Relaxed point defects in HfY4Nb2O12 (C2/m)

Each is one defect in a periodic cell, named by the atoms that it adds and removes. Nearby atoms may have rearranged, and its site needn't be the most stable one. Unless it was free, the lattice is the bulk crystal's, which may come from another functional.

One Y vacancy (Hf6Nb12O72Y23, net moment 1 μB), relaxed in r2SCAN:
113
Lattice="-3.7904 8.7424 -6.9717 -3.7904 -8.7424 -6.9717 -19.6138 0 -13.826" pbc="T T T"
O -22.859 -2.94 -22.887
O -22.859 2.94 -22.887
O -22.781 0 -22.806
Y -20.724 0 -21.794
O -21.786 -4.341 -20.386
O -21.815 -1.527 -20.384
O -21.815 1.527 -20.384
O -21.786 4.341 -20.386
Y -20.055 -2.92 -19.861
Y -20.055 2.92 -19.861
O -17.95 0 -18.862
Y -21.897 -5.785 -18.558
O -18.082 -2.962 -18.637
O -18.082 2.962 -18.637
Y -21.897 5.785 -18.558
Y -21.892 0 -18.546
O -20.267 -7.225 -18.232
O -20.267 7.225 -18.232
O -20.326 -4.263 -17.964
O -20.322 -1.534 -17.996
O -20.322 1.534 -17.996
O -20.326 4.263 -17.964
Nb -18.493 -4.551 -17.355
Nb -18.5 -1.299 -17.352
Nb -18.5 1.299 -17.352
Nb -18.493 4.551 -17.355
Nb -18.659 -7.396 -17.282
Nb -18.659 7.396 -17.282
O -16.742 -7.364 -16.723
O -16.676 -4.293 -16.697
O -16.663 -1.536 -16.726
O -16.663 1.536 -16.726
O -16.676 4.293 -16.697
O -16.742 7.364 -16.723
Y -15.131 -5.865 -16.184
Y -15.097 0 -16.181
Y -15.131 5.865 -16.184
O -18.901 -2.947 -16.062
O -12.908 0 -16.079
O -18.901 2.947 -16.062
O -13.032 -2.892 -15.88
O -19.084 0 -15.863
O -13.032 2.892 -15.88
Y -10.962 0 -14.892
Y -16.939 -2.92 -14.844
Y -16.939 2.92 -14.844
O -9.191 -1.399 -14.363
O -9.191 1.399 -14.363
O -15.166 -7.333 -14.333
O -15.158 -4.313 -14.301
O -15.175 -1.511 -14.319
O -15.175 1.511 -14.319
O -15.158 4.313 -14.301
O -15.166 7.333 -14.333
Hf -13.604 -2.908 -13.872
Hf -7.616 0 -13.948
Hf -13.604 2.908 -13.872
O -12.029 -4.316 -13.458
O -18.107 -1.402 -13.463
O -18.107 1.402 -13.463
O -12.029 4.316 -13.458
O -12.048 -1.507 -13.437
O -12.048 1.507 -13.437
Y -10.269 -2.902 -12.918
Y -16.329 0 -12.946
Y -10.269 2.902 -12.918
O -8.212 0 -11.894
O -14.173 -2.947 -11.775
O -8.296 -2.916 -11.759
O -14.282 0 -11.754
O -14.173 2.947 -11.775
O -8.296 2.916 -11.759
Y -12.069 -5.853 -11.651
Y -12.069 5.853 -11.651
Y -12.059 0 -11.565
O -10.513 -7.375 -11.086
O -10.531 -4.315 -11.061
O -10.531 4.315 -11.061
O -10.513 7.375 -11.086
O -10.534 -1.56 -11.035
O -10.534 1.56 -11.035
Nb -8.691 -7.138 -10.443
Nb -8.7 -4.541 -10.41
Nb -8.609 -1.374 -10.405
Nb -8.609 1.374 -10.405
Nb -8.7 4.541 -10.41
Nb -8.691 7.138 -10.443
O -6.865 -1.649 -9.859
O -6.865 1.649 -9.859
O -6.856 -7.379 -9.795
O -6.865 -4.323 -9.78
O -6.865 4.323 -9.78
O -6.856 7.379 -9.795
Y -5.303 -5.847 -9.227
Y -5.303 5.847 -9.227
O -9.122 -2.902 -9.094
O -9.122 2.902 -9.094
O -9.206 0 -8.991
Y -7.085 -2.919 -7.934
Y -7.085 2.919 -7.934
O -5.338 -4.385 -7.412
O -5.338 4.385 -7.412
O -5.399 -1.697 -7.151
O -5.399 1.697 -7.151
Hf -3.819 -2.905 -6.964
Hf -3.819 2.905 -6.964
Hf -9.77 0 -6.929
O -8.258 -1.407 -6.519
O -8.258 1.407 -6.519
Y -6.373 0 -6.082
O -4.276 -2.949 -4.92
O -4.276 2.949 -4.92
O -4.463 0 -4.805
